Relaxed structures from a DFT study of ZnEt2 adsorbed on Mo(110), with half a layer of O in threefold hollows (2×1)

They can include metastable forms and reference structures, such as a clean host or a free molecule. Learned potentials proposed many of the starting structures, and made any amorphous part.

A slab (C4H10Mo64O8Zn), relaxed in r2SCAN+rVV10 with the first 32 atoms held:
87
Lattice="10.8912 0 0 -3.6304 10.2683 0 0 0 32" pbc="T T F"
Mo 0.908 1.284 5
Mo 3.63 1.284 5
Mo 6.353 1.284 5
Mo 9.076 1.284 5
Mo 0 3.851 5
Mo 2.723 3.851 5
Mo 5.446 3.851 5
Mo 8.168 3.851 5
Mo -0.908 6.418 5
Mo 1.815 6.418 5
Mo 4.538 6.418 5
Mo 7.261 6.418 5
Mo -1.815 8.985 5
Mo 0.908 8.985 5
Mo 3.63 8.985 5
Mo 6.353 8.985 5
Mo 0 0 7.223
Mo 2.723 0 7.223
Mo 5.446 0 7.223
Mo 8.168 0 7.223
Mo -0.908 2.567 7.223
Mo 1.815 2.567 7.223
Mo 4.538 2.567 7.223
Mo 7.261 2.567 7.223
Mo -1.815 5.134 7.223
Mo 0.908 5.134 7.223
Mo 3.63 5.134 7.223
Mo 6.353 5.134 7.223
Mo -2.723 7.701 7.223
Mo 0 7.701 7.223
Mo 2.723 7.701 7.223
Mo 5.446 7.701 7.223
Mo 3.615 1.29 9.431
Mo 9.059 1.305 9.427
Mo 2.716 3.876 9.45
Mo 8.146 3.865 9.423
Mo 1.814 6.419 9.441
Mo 7.243 6.436 9.425
Mo 0.888 9.001 9.428
Mo 6.338 9.011 9.42
Mo 0.909 1.292 9.481
Mo 6.341 1.292 9.489
Mo -0.005 3.857 9.477
Mo 5.423 3.875 9.492
Mo -0.914 6.426 9.479
Mo 4.535 6.433 9.493
Mo -1.819 8.989 9.485
Mo 3.633 9.011 9.46
Mo 10.777 0.07 11.626
Mo 4.429 2.632 11.605
Mo 9.859 2.637 11.624
Mo 8.94 5.211 11.62
Mo 2.627 7.799 11.581
Mo 8.069 7.779 11.626
Mo 5.335 0.068 11.662
Mo 1.819 2.519 11.681
Mo 7.275 2.537 11.693
Mo 0.872 5.071 11.662
Mo 6.351 5.107 11.687
Mo 0.028 7.662 11.7
Mo 5.464 7.676 11.674
Mo -0.892 10.224 11.692
Mo 4.549 10.236 11.687
Mo 3.475 5.212 11.844
O 1.303 0.894 12.805
O 6.754 0.922 12.814
O 0.383 3.447 12.81
O 5.84 3.466 12.812
O -0.525 6.011 12.816
O -1.407 8.603 12.818
O 4.056 8.615 12.814
O 5.063 6.11 12.867
H 3.493 4.015 13.651
Zn 2.028 6.527 13.896
H 1.024 9.661 14.131
C 2.974 4.749 14.314
H 2.085 4.194 14.632
C 1.506 9.269 15.042
H 2.568 9.505 14.964
H 4.744 5.708 15.138
H 0.17 7.567 15.197
C 1.243 7.781 15.202
C 3.908 5.094 15.469
H 4.32 4.18 15.908
H 1.089 9.849 15.872
H 1.641 7.43 16.161
H 3.379 5.629 16.26

A slab (C4H10Mo64O8Zn), relaxed in r2SCAN+rVV10 with the first 32 atoms held:
87
Lattice="10.8912 0 0 -3.6304 10.2683 0 0 0 32" pbc="T T F"
Mo 0.908 1.284 5
Mo 3.63 1.284 5
Mo 6.353 1.284 5
Mo 9.076 1.284 5
Mo 0 3.851 5
Mo 2.723 3.851 5
Mo 5.446 3.851 5
Mo 8.168 3.851 5
Mo -0.908 6.418 5
Mo 1.815 6.418 5
Mo 4.538 6.418 5
Mo 7.261 6.418 5
Mo -1.815 8.985 5
Mo 0.908 8.985 5
Mo 3.63 8.985 5
Mo 6.353 8.985 5
Mo 0 0 7.223
Mo 2.723 0 7.223
Mo 5.446 0 7.223
Mo 8.168 0 7.223
Mo -0.908 2.567 7.223
Mo 1.815 2.567 7.223
Mo 4.538 2.567 7.223
Mo 7.261 2.567 7.223
Mo -1.815 5.134 7.223
Mo 0.908 5.134 7.223
Mo 3.63 5.134 7.223
Mo 6.353 5.134 7.223
Mo -2.723 7.701 7.223
Mo 0 7.701 7.223
Mo 2.723 7.701 7.223
Mo 5.446 7.701 7.223
Mo 3.612 1.292 9.427
Mo 9.058 1.304 9.428
Mo 2.715 3.874 9.447
Mo 8.146 3.863 9.426
Mo 1.813 6.421 9.443
Mo 7.244 6.434 9.425
Mo 0.886 9 9.426
Mo 6.337 9.01 9.421
Mo 0.908 1.291 9.482
Mo 6.342 1.293 9.487
Mo -0.004 3.857 9.478
Mo 5.425 3.873 9.492
Mo -0.913 6.425 9.482
Mo 4.534 6.431 9.495
Mo -1.818 8.989 9.485
Mo 3.634 9.008 9.461
Mo 5.339 0.078 11.639
Mo 10.781 0.07 11.627
Mo 4.427 2.637 11.61
Mo 9.858 2.635 11.626
Mo 8.941 5.208 11.622
Mo 2.628 7.81 11.587
Mo 8.069 7.779 11.625
Mo 1.819 2.518 11.681
Mo 7.272 2.534 11.699
Mo 0.874 5.07 11.661
Mo 6.355 5.104 11.689
Mo 0.031 7.667 11.709
Mo 5.468 7.673 11.677
Mo -0.888 10.223 11.695
Mo 4.551 10.236 11.691
Mo 3.484 5.198 11.822
O 1.305 0.894 12.807
O 6.739 0.907 12.817
O 0.384 3.446 12.809
O 5.842 3.467 12.816
O -0.523 6.011 12.818
O -1.411 8.604 12.82
O 4.063 8.616 12.814
O 5.053 6.102 12.862
H 3.497 4.022 13.707
Zn 2.039 6.491 13.864
C 2.955 4.742 14.36
H 0.947 8.765 14.534
H 2.07 4.176 14.674
C 1.305 7.877 15.06
H 4.707 5.737 15.173
H -0.654 6.97 15.318
C 3.864 5.136 15.517
H 2.175 8.19 15.649
C 0.203 7.271 15.923
H 4.27 4.244 16.005
H 3.324 5.708 16.275
H 0.546 6.388 16.47
H -0.157 7.992 16.665

A slab (C4H10Mo64O8Zn), relaxed in r2SCAN+rVV10 with the first 32 atoms held:
87
Lattice="10.8912 0 0 -3.6304 10.2683 0 0 0 32" pbc="T T F"
Mo 0.908 1.284 5
Mo 3.63 1.284 5
Mo 6.353 1.284 5
Mo 9.076 1.284 5
Mo 0 3.851 5
Mo 2.723 3.851 5
Mo 5.446 3.851 5
Mo 8.168 3.851 5
Mo -0.908 6.418 5
Mo 1.815 6.418 5
Mo 4.538 6.418 5
Mo 7.261 6.418 5
Mo -1.815 8.985 5
Mo 0.908 8.985 5
Mo 3.63 8.985 5
Mo 6.353 8.985 5
Mo 0 0 7.223
Mo 2.723 0 7.223
Mo 5.446 0 7.223
Mo 8.168 0 7.223
Mo -0.908 2.567 7.223
Mo 1.815 2.567 7.223
Mo 4.538 2.567 7.223
Mo 7.261 2.567 7.223
Mo -1.815 5.134 7.223
Mo 0.908 5.134 7.223
Mo 3.63 5.134 7.223
Mo 6.353 5.134 7.223
Mo -2.723 7.701 7.223
Mo 0 7.701 7.223
Mo 2.723 7.701 7.223
Mo 5.446 7.701 7.223
Mo 3.615 1.295 9.432
Mo 9.056 1.299 9.426
Mo 2.712 3.872 9.448
Mo 8.148 3.862 9.424
Mo 7.243 6.434 9.419
Mo 0.885 9.002 9.422
Mo 6.335 9.008 9.419
Mo 0.902 1.29 9.474
Mo 6.339 1.291 9.49
Mo -0.005 3.856 9.485
Mo 5.429 3.877 9.489
Mo -0.911 6.424 9.475
Mo 1.819 6.419 9.45
Mo 4.541 6.431 9.489
Mo -1.822 8.992 9.479
Mo 3.622 8.997 9.478
Mo 5.336 0.07 11.644
Mo 10.772 0.077 11.62
Mo 9.859 2.64 11.629
Mo 4.415 2.676 11.629
Mo 8.947 5.212 11.62
Mo 2.608 7.809 11.597
Mo 8.062 7.775 11.616
Mo 1.797 2.513 11.685
Mo 7.264 2.532 11.696
Mo 0.895 5.087 11.678
Mo 6.368 5.104 11.68
Mo 0.012 7.666 11.684
Mo 5.461 7.664 11.672
Mo -0.889 10.233 11.696
Mo 4.554 10.24 11.695
Mo 3.484 5.154 11.851
O 1.284 0.88 12.809
O 6.736 0.905 12.819
O 0.377 3.458 12.826
O 5.885 3.475 12.839
O -0.516 6.041 12.8
O -1.425 8.603 12.803
O 4.039 8.612 12.798
O 5.075 6.097 12.857
H 2.818 6.442 13.739
Zn 3.191 3.476 13.989
H 3.657 0.294 14.248
C 2.874 5.497 14.306
H 0.715 5.324 14.684
H 3.81 5.616 14.865
H 5.064 1.053 14.991
C 4.004 0.836 15.14
C 1.653 5.416 15.228
C 3.185 2.091 15.381
H 2.129 1.847 15.533
H 1.593 6.321 15.842
H 1.715 4.567 15.914
H 3.92 0.125 15.97
H 3.536 2.611 16.281

A slab (C4H10Mo64O8Zn), relaxed in r2SCAN+rVV10 with the first 32 atoms held:
87
Lattice="10.8912 0 0 -3.6304 10.2683 0 0 0 32" pbc="T T F"
Mo 0.908 1.284 5
Mo 3.63 1.284 5
Mo 6.353 1.284 5
Mo 9.076 1.284 5
Mo 0 3.851 5
Mo 2.723 3.851 5
Mo 5.446 3.851 5
Mo 8.168 3.851 5
Mo -0.908 6.418 5
Mo 1.815 6.418 5
Mo 4.538 6.418 5
Mo 7.261 6.418 5
Mo -1.815 8.985 5
Mo 0.908 8.985 5
Mo 3.63 8.985 5
Mo 6.353 8.985 5
Mo 0 0 7.223
Mo 2.723 0 7.223
Mo 5.446 0 7.223
Mo 8.168 0 7.223
Mo -0.908 2.567 7.223
Mo 1.815 2.567 7.223
Mo 4.538 2.567 7.223
Mo 7.261 2.567 7.223
Mo -1.815 5.134 7.223
Mo 0.908 5.134 7.223
Mo 3.63 5.134 7.223
Mo 6.353 5.134 7.223
Mo -2.723 7.701 7.223
Mo 0 7.701 7.223
Mo 2.723 7.701 7.223
Mo 5.446 7.701 7.223
Mo 3.612 1.307 9.419
Mo 9.054 1.3 9.422
Mo 2.703 3.866 9.426
Mo 8.153 3.862 9.431
Mo 1.795 6.429 9.423
Mo 7.25 6.439 9.448
Mo 0.89 9.001 9.419
Mo 0.899 1.295 9.478
Mo 6.346 1.291 9.479
Mo -0.014 3.858 9.49
Mo 5.441 3.857 9.474
Mo -0.924 6.444 9.489
Mo 4.533 6.423 9.485
Mo -1.811 8.998 9.488
Mo 3.627 8.991 9.475
Mo 6.357 8.986 9.45
Mo 5.34 0.074 11.616
Mo 10.776 0.107 11.597
Mo 4.419 2.644 11.62
Mo 9.874 2.637 11.643
Mo 3.506 5.207 11.628
Mo 8.954 5.242 11.628
Mo 2.594 7.779 11.62
Mo 1.831 2.538 11.695
Mo 7.279 2.531 11.696
Mo 0.912 5.098 11.695
Mo 6.335 5.081 11.685
Mo 0.014 7.671 11.68
Mo 5.433 7.655 11.679
Mo -0.892 10.23 11.672
Mo 4.55 10.233 11.684
Mo 8.022 7.721 11.851
O 1.316 0.91 12.798
O 6.744 0.902 12.803
O 5.822 3.447 12.809
O 0.384 3.472 12.818
O -0.468 6.042 12.838
O 4.915 6.026 12.826
O 4.021 8.608 12.8
O -1.278 8.664 12.857
H 7.365 9.014 13.751
Zn 7.737 6.037 13.987
H 8.181 2.851 14.261
C 7.414 8.061 14.304
H 5.254 7.912 14.679
H -2.54 8.168 14.865
H 9.613 3.611 14.955
C 8.557 3.4 15.137
C 6.193 7.974 15.226
C 7.751 4.662 15.387
H 6.697 4.424 15.564
H 6.239 7.106 15.888
H 6.149 8.863 15.864
H 8.494 2.699 15.976
H 8.124 5.185 16.276

A slab (C4H10Mo64O8Zn), relaxed in r2SCAN+rVV10 with the first 32 atoms held:
87
Lattice="10.8912 0 0 -3.6304 10.2683 0 0 0 32" pbc="T T F"
Mo 0.908 1.284 5
Mo 3.63 1.284 5
Mo 6.353 1.284 5
Mo 9.076 1.284 5
Mo 0 3.851 5
Mo 2.723 3.851 5
Mo 5.446 3.851 5
Mo 8.168 3.851 5
Mo -0.908 6.418 5
Mo 1.815 6.418 5
Mo 4.538 6.418 5
Mo 7.261 6.418 5
Mo -1.815 8.985 5
Mo 0.908 8.985 5
Mo 3.63 8.985 5
Mo 6.353 8.985 5
Mo 0 0 7.223
Mo 2.723 0 7.223
Mo 5.446 0 7.223
Mo 8.168 0 7.223
Mo -0.908 2.567 7.223
Mo 1.815 2.567 7.223
Mo 4.538 2.567 7.223
Mo 7.261 2.567 7.223
Mo -1.815 5.134 7.223
Mo 0.908 5.134 7.223
Mo 3.63 5.134 7.223
Mo 6.353 5.134 7.223
Mo -2.723 7.701 7.223
Mo 0 7.701 7.223
Mo 2.723 7.701 7.223
Mo 5.446 7.701 7.223
Mo 3.611 1.296 9.429
Mo 9.057 1.297 9.43
Mo 2.706 3.866 9.43
Mo 8.154 3.866 9.435
Mo 1.799 6.431 9.427
Mo 7.252 6.429 9.432
Mo 0.891 9.004 9.427
Mo 6.331 9.004 9.423
Mo 0.902 1.292 9.486
Mo 6.348 1.293 9.486
Mo -0.016 3.868 9.49
Mo 5.443 3.857 9.484
Mo -0.91 6.425 9.488
Mo 4.534 6.424 9.485
Mo -1.821 8.994 9.478
Mo 3.624 8.993 9.484
Mo 5.335 0.08 11.635
Mo 10.78 0.075 11.637
Mo 4.417 2.633 11.626
Mo 9.865 2.648 11.63
Mo 3.502 5.216 11.642
Mo 2.621 7.78 11.626
Mo 8.062 7.806 11.602
Mo 1.828 2.531 11.69
Mo 7.269 2.532 11.692
Mo 0.925 5.102 11.687
Mo 6.355 5.11 11.664
Mo 8.969 5.191 11.697
Mo 0.022 7.67 11.688
Mo 5.462 7.673 11.691
Mo -0.89 10.237 11.697
Mo 4.557 10.237 11.7
O 1.297 0.908 12.814
O 6.752 0.91 12.816
O 0.405 3.475 12.813
O 5.835 3.468 12.841
O 4.966 6.04 12.839
O -0.452 6.062 12.827
O -1.41 8.606 12.808
O 4.032 8.611 12.815
H 7.777 5.756 13.439
H 2.881 4.83 14.16
H 3.264 3.107 14.332
H 8.391 4.266 14.261
C 7.832 5.199 14.43
Zn 5.95 4.722 14.816
C 3.099 4.036 14.897
H -1.314 6.33 15.106
C 8.551 6.115 15.412
H 2.166 3.895 15.455
H 8.029 7.069 15.522
C 4.291 4.391 15.769
H 4.068 5.287 16.357
H 8.585 5.646 16.398
H 4.471 3.589 16.492

A slab (C4H10Mo64O8Zn), relaxed in r2SCAN+rVV10 with the first 32 atoms held:
87
Lattice="10.8912 0 0 -3.6304 10.2683 0 0 0 32" pbc="T T F"
Mo 0.908 1.284 5
Mo 3.63 1.284 5
Mo 6.353 1.284 5
Mo 9.076 1.284 5
Mo 0 3.851 5
Mo 2.723 3.851 5
Mo 5.446 3.851 5
Mo 8.168 3.851 5
Mo -0.908 6.418 5
Mo 1.815 6.418 5
Mo 4.538 6.418 5
Mo 7.261 6.418 5
Mo -1.815 8.985 5
Mo 0.908 8.985 5
Mo 3.63 8.985 5
Mo 6.353 8.985 5
Mo 0 0 7.223
Mo 2.723 0 7.223
Mo 5.446 0 7.223
Mo 8.168 0 7.223
Mo -0.908 2.567 7.223
Mo 1.815 2.567 7.223
Mo 4.538 2.567 7.223
Mo 7.261 2.567 7.223
Mo -1.815 5.134 7.223
Mo 0.908 5.134 7.223
Mo 3.63 5.134 7.223
Mo 6.353 5.134 7.223
Mo -2.723 7.701 7.223
Mo 0 7.701 7.223
Mo 2.723 7.701 7.223
Mo 5.446 7.701 7.223
Mo 3.613 1.299 9.425
Mo 9.062 1.311 9.427
Mo 2.709 3.862 9.431
Mo 8.143 3.859 9.419
Mo 7.242 6.435 9.416
Mo 6.331 9.007 9.41
Mo 0.902 1.291 9.484
Mo 6.342 1.289 9.481
Mo 0 3.859 9.482
Mo 5.44 3.858 9.483
Mo -0.921 6.415 9.475
Mo 1.797 6.44 9.451
Mo 4.524 6.438 9.482
Mo -1.799 8.995 9.47
Mo 0.902 8.982 9.463
Mo 3.638 8.995 9.489
Mo 5.328 0.109 11.632
Mo 10.788 0.076 11.627
Mo 4.435 2.616 11.639
Mo 9.867 2.661 11.623
Mo 3.512 5.226 11.619
Mo 8.957 5.235 11.603
Mo 8.042 7.828 11.561
Mo 1.843 2.522 11.703
Mo 7.286 2.555 11.686
Mo 0.902 5.084 11.695
Mo 6.359 5.101 11.693
Mo 5.459 7.685 11.687
Mo -0.921 10.207 11.695
Mo 4.555 10.238 11.671
Mo 0.068 7.697 11.759
Mo 2.608 7.717 11.768
O 1.307 0.904 12.819
O 6.791 0.939 12.797
O 0.408 3.457 12.811
O 5.823 3.478 12.812
O 4.941 6.048 12.813
O 4.11 8.656 12.849
O -0.539 5.972 12.876
O -1.399 8.535 12.952
C 1.5 7.907 13.765
H 2.357 7.254 14.027
Zn -2.01 7.028 14.121
H 0.653 7.297 14.087
H 0.811 9.932 14.215
H 2.529 9.662 14.541
C 1.547 9.194 14.573
H 7.514 4.394 14.913
H 9.245 4.244 15.208
C 8.317 4.665 15.604
H 1.292 9.007 15.621
C 8.412 6.178 15.794
H 7.469 6.596 16.151
H -1.711 6.438 16.528
H 8.109 4.158 16.552

A slab (C4H10Mo64O8Zn), relaxed in r2SCAN+rVV10 with the first 32 atoms held:
87
Lattice="10.8912 0 0 -3.6304 10.2683 0 0 0 32" pbc="T T F"
Mo 0.908 1.284 5
Mo 3.63 1.284 5
Mo 6.353 1.284 5
Mo 9.076 1.284 5
Mo 0 3.851 5
Mo 2.723 3.851 5
Mo 5.446 3.851 5
Mo 8.168 3.851 5
Mo -0.908 6.418 5
Mo 1.815 6.418 5
Mo 4.538 6.418 5
Mo 7.261 6.418 5
Mo -1.815 8.985 5
Mo 0.908 8.985 5
Mo 3.63 8.985 5
Mo 6.353 8.985 5
Mo 0 0 7.223
Mo 2.723 0 7.223
Mo 5.446 0 7.223
Mo 8.168 0 7.223
Mo -0.908 2.567 7.223
Mo 1.815 2.567 7.223
Mo 4.538 2.567 7.223
Mo 7.261 2.567 7.223
Mo -1.815 5.134 7.223
Mo 0.908 5.134 7.223
Mo 3.63 5.134 7.223
Mo 6.353 5.134 7.223
Mo -2.723 7.701 7.223
Mo 0 7.701 7.223
Mo 2.723 7.701 7.223
Mo 5.446 7.701 7.223
Mo 3.615 1.301 9.428
Mo 9.06 1.305 9.423
Mo 2.706 3.864 9.434
Mo 8.147 3.859 9.422
Mo 1.793 6.441 9.447
Mo 7.245 6.433 9.418
Mo 6.335 8.998 9.418
Mo 0.891 1.289 9.466
Mo 6.34 1.291 9.486
Mo -0.009 3.859 9.478
Mo 5.45 3.855 9.479
Mo -0.923 6.414 9.47
Mo 4.532 6.439 9.474
Mo -1.815 8.988 9.477
Mo 0.901 8.984 9.459
Mo 3.632 8.993 9.496
Mo 5.327 0.101 11.632
Mo 10.785 0.1 11.607
Mo 9.885 2.66 11.63
Mo 3.508 5.25 11.609
Mo 8.972 5.24 11.616
Mo 8.064 7.782 11.617
Mo 1.829 2.538 11.693
Mo 4.434 2.625 11.661
Mo 7.28 2.552 11.691
Mo 0.902 5.108 11.692
Mo 6.361 5.102 11.683
Mo 0.035 7.703 11.741
Mo 5.455 7.674 11.681
Mo 4.561 10.238 11.68
Mo -0.912 10.253 11.684
Mo 2.607 7.725 11.771
O 1.29 0.899 12.817
O 6.782 0.924 12.806
O 0.4 3.476 12.833
O 5.867 3.471 12.834
O -0.523 6.017 12.833
O 4.966 6.047 12.824
O -1.464 8.634 12.808
O 4.119 8.649 12.844
C 1.496 8.158 13.693
Zn 3.159 3.575 13.897
H 0.412 8.189 13.892
H 1.838 9.168 13.965
H 3.158 6.948 14.483
H 1.566 6.174 14.573
C 2.094 7.126 14.654
H 4.804 5.538 15.601
H 1.994 7.474 15.688
C 3.366 3.907 15.805
H 5.546 3.958 15.775
H 2.524 4.519 16.141
C 4.707 4.574 16.105
H 3.281 2.938 16.306
H 4.83 4.75 17.179

A slab (C4H10Mo64O8Zn), relaxed in r2SCAN+rVV10 with the first 32 atoms held:
87
Lattice="10.8912 0 0 -3.6304 10.2683 0 0 0 32" pbc="T T F"
Mo 0.908 1.284 5
Mo 3.63 1.284 5
Mo 6.353 1.284 5
Mo 9.076 1.284 5
Mo 0 3.851 5
Mo 2.723 3.851 5
Mo 5.446 3.851 5
Mo 8.168 3.851 5
Mo -0.908 6.418 5
Mo 1.815 6.418 5
Mo 4.538 6.418 5
Mo 7.261 6.418 5
Mo -1.815 8.985 5
Mo 0.908 8.985 5
Mo 3.63 8.985 5
Mo 6.353 8.985 5
Mo 0 0 7.223
Mo 2.723 0 7.223
Mo 5.446 0 7.223
Mo 8.168 0 7.223
Mo -0.908 2.567 7.223
Mo 1.815 2.567 7.223
Mo 4.538 2.567 7.223
Mo 7.261 2.567 7.223
Mo -1.815 5.134 7.223
Mo 0.908 5.134 7.223
Mo 3.63 5.134 7.223
Mo 6.353 5.134 7.223
Mo -2.723 7.701 7.223
Mo 0 7.701 7.223
Mo 2.723 7.701 7.223
Mo 5.446 7.701 7.223
Mo 9.06 1.302 9.426
Mo 2.703 3.865 9.417
Mo 8.152 3.874 9.425
Mo 1.794 6.438 9.419
Mo 7.24 6.428 9.419
Mo 6.338 9 9.422
Mo 0.91 1.285 9.479
Mo 3.626 1.278 9.46
Mo 6.36 1.298 9.5
Mo -0.007 3.86 9.477
Mo 5.438 3.853 9.488
Mo -0.909 6.425 9.477
Mo 4.539 6.429 9.474
Mo -1.832 8.984 9.471
Mo 0.89 9.008 9.451
Mo 3.62 9.005 9.487
Mo 10.788 0.08 11.616
Mo 4.417 2.682 11.618
Mo 9.868 2.656 11.615
Mo 3.51 5.224 11.586
Mo 8.969 5.22 11.636
Mo 2.613 7.79 11.621
Mo 8.057 7.799 11.62
Mo 1.824 2.545 11.688
Mo 7.284 2.536 11.704
Mo 0.93 5.114 11.685
Mo 6.39 5.127 11.673
Mo -0.006 7.669 11.682
Mo 5.449 7.653 11.693
Mo 4.549 10.243 11.691
Mo 5.325 0.025 11.773
Mo -0.858 10.265 11.751
O 1.269 0.929 12.811
O 0.404 3.488 12.801
O -0.5 6.045 12.814
O -1.44 8.573 12.824
O 4.049 8.607 12.818
O 6.845 0.942 12.86
O 5.893 3.498 12.92
O 4.968 5.989 12.886
C 4.234 0.32 13.735
H 3.152 0.368 13.941
H 4.603 1.305 14.049
Zn 4.572 4.258 14.158
H 0.722 8.527 14.451
H 2.276 9.38 14.489
C 1.198 9.496 14.629
H 1.788 5.413 14.806
H 3.013 6.638 15.136
C 2.55 5.727 15.526
H 1.037 9.745 15.684
C 3.579 4.624 15.775
H 3.1 3.705 16.118
H 2.024 5.996 16.448
H 4.299 4.923 16.542

A slab (C4H10Mo64O8Zn), relaxed in rev-vdW-DF2 with the first 32 atoms held:
87
Lattice="10.9054 0 0 -3.6351 10.2817 0 0 0 32.0416" pbc="T T F"
Mo 0.909 1.286 5.007
Mo 3.635 1.286 5.007
Mo 6.361 1.286 5.007
Mo 9.088 1.286 5.007
Mo 0 3.856 5.007
Mo 2.727 3.856 5.007
Mo 5.453 3.856 5.007
Mo 8.179 3.856 5.007
Mo -0.909 6.426 5.007
Mo 1.817 6.426 5.007
Mo 4.544 6.426 5.007
Mo 7.27 6.426 5.007
Mo -1.817 8.997 5.007
Mo 0.909 8.997 5.007
Mo 3.635 8.997 5.007
Mo 6.361 8.997 5.007
Mo 0 0 7.232
Mo 2.727 0 7.232
Mo 5.453 0 7.232
Mo 8.179 0 7.232
Mo -0.909 2.57 7.232
Mo 1.817 2.57 7.232
Mo 4.544 2.57 7.232
Mo 7.27 2.57 7.232
Mo -1.817 5.141 7.232
Mo 0.909 5.141 7.232
Mo 3.635 5.141 7.232
Mo 6.361 5.141 7.232
Mo -2.727 7.711 7.232
Mo 0 7.711 7.232
Mo 2.727 7.711 7.232
Mo 5.453 7.711 7.232
Mo 3.617 1.291 9.44
Mo 9.069 1.308 9.438
Mo 8.154 3.87 9.434
Mo 7.251 6.446 9.435
Mo 0.889 9.013 9.439
Mo 6.344 9.024 9.431
Mo 0.909 1.295 9.493
Mo 6.347 1.293 9.501
Mo -0.007 3.862 9.488
Mo 2.719 3.883 9.462
Mo 5.429 3.88 9.502
Mo -0.917 6.435 9.491
Mo 1.816 6.427 9.453
Mo 4.538 6.44 9.506
Mo -1.822 9.001 9.497
Mo 3.637 9.022 9.471
Mo 10.789 0.078 11.642
Mo 4.432 2.641 11.619
Mo 9.87 2.649 11.639
Mo 8.948 5.224 11.636
Mo 2.629 7.81 11.604
Mo 8.075 7.799 11.639
Mo 5.338 0.076 11.672
Mo 1.813 2.531 11.691
Mo 7.276 2.548 11.703
Mo 0.865 5.087 11.674
Mo 6.351 5.12 11.696
Mo 0.02 7.679 11.71
Mo 5.464 7.694 11.684
Mo -0.9 10.245 11.703
Mo 4.547 10.257 11.695
Mo 3.476 5.226 11.867
O 1.309 0.9 12.831
O 6.766 0.925 12.836
O 0.386 3.457 12.836
O 5.853 3.474 12.835
O -0.528 6.026 12.84
O -1.406 8.618 12.841
O 4.065 8.634 12.838
O 5.074 6.125 12.891
H 3.493 3.991 13.651
Zn 2.046 6.537 13.952
H 1.059 9.661 14.215
C 3.001 4.731 14.342
H 2.096 4.188 14.666
H 4.814 5.645 15.15
C 1.527 9.264 15.139
H 2.598 9.503 15.081
H 0.182 7.553 15.284
C 1.261 7.774 15.295
C 3.962 5.04 15.486
H 4.365 4.103 15.908
H 1.093 9.845 15.972
H 3.457 5.577 16.302
H 1.669 7.405 16.252

A slab (C4H10Mo64O8Zn), relaxed in vdW-DF2 with the first 32 atoms held:
87
Lattice="11.1831 0 0 -3.7277 10.5435 0 0 0 32.8576" pbc="T T F"
Mo 0.932 1.318 5.134
Mo 3.727 1.318 5.134
Mo 6.523 1.318 5.134
Mo 9.319 1.318 5.134
Mo 0 3.954 5.134
Mo 2.796 3.954 5.134
Mo 5.592 3.954 5.134
Mo 8.387 3.954 5.134
Mo -0.932 6.59 5.134
Mo 1.864 6.59 5.134
Mo 4.66 6.59 5.134
Mo 7.456 6.59 5.134
Mo -1.864 9.226 5.134
Mo 0.932 9.226 5.134
Mo 3.727 9.226 5.134
Mo 6.523 9.226 5.134
Mo 0 0 7.417
Mo 2.796 0 7.417
Mo 5.592 0 7.417
Mo 8.387 0 7.417
Mo -0.932 2.636 7.417
Mo 1.864 2.636 7.417
Mo 4.66 2.636 7.417
Mo 7.456 2.636 7.417
Mo -1.864 5.272 7.417
Mo 0.932 5.272 7.417
Mo 3.727 5.272 7.417
Mo 6.523 5.272 7.417
Mo -2.796 7.907 7.417
Mo 0 7.907 7.417
Mo 2.796 7.907 7.417
Mo 5.592 7.907 7.417
Mo 0.93 1.327 9.74
Mo 3.707 1.333 9.682
Mo 6.519 1.326 9.742
Mo 9.297 1.335 9.684
Mo -0.003 3.962 9.739
Mo 2.777 3.971 9.684
Mo 5.588 3.963 9.741
Mo 8.367 3.971 9.684
Mo -0.935 6.598 9.739
Mo 1.845 6.606 9.68
Mo 4.655 6.596 9.742
Mo 7.435 6.606 9.683
Mo -1.868 9.233 9.74
Mo 0.911 9.243 9.681
Mo 3.725 9.235 9.738
Mo 6.503 9.244 9.681
Mo 5.458 0.086 11.949
Mo 11.05 0.087 11.946
Mo 4.53 2.72 11.944
Mo 10.118 2.72 11.947
Mo 9.184 5.361 11.948
Mo 2.665 7.995 11.935
Mo 8.258 7.994 11.944
Mo 1.894 2.596 12.009
Mo 7.488 2.6 12.016
Mo 0.953 5.233 11.998
Mo 6.556 5.235 12.013
Mo 3.591 5.353 11.957
Mo 0.032 7.871 12.009
Mo 5.624 7.874 12.01
Mo -0.901 10.505 12.012
Mo 4.69 10.506 12.014
O 1.339 0.927 13.132
O 6.934 0.933 13.133
O 0.41 3.565 13.129
O 5.996 3.565 13.136
O -0.516 6.198 13.137
O 5.085 6.213 13.13
O -1.455 8.837 13.133
O 4.132 8.832 13.135
H 2.925 4.901 14.45
H 2.037 9.862 15.051
H -0.106 8.438 15.385
C 2.8 5.06 15.535
H 4.827 5.843 15.846
Zn 1.757 6.751 15.774
H 2.179 4.223 15.874
H 4.71 4.096 16.042
C 1.534 9.742 16.015
C 0.725 8.425 16.095
H 4.615 0.073 16.156
C 4.186 5.042 16.22
H 2.313 9.787 16.78
H 0.275 8.321 17.088
H 4.093 5.165 17.303
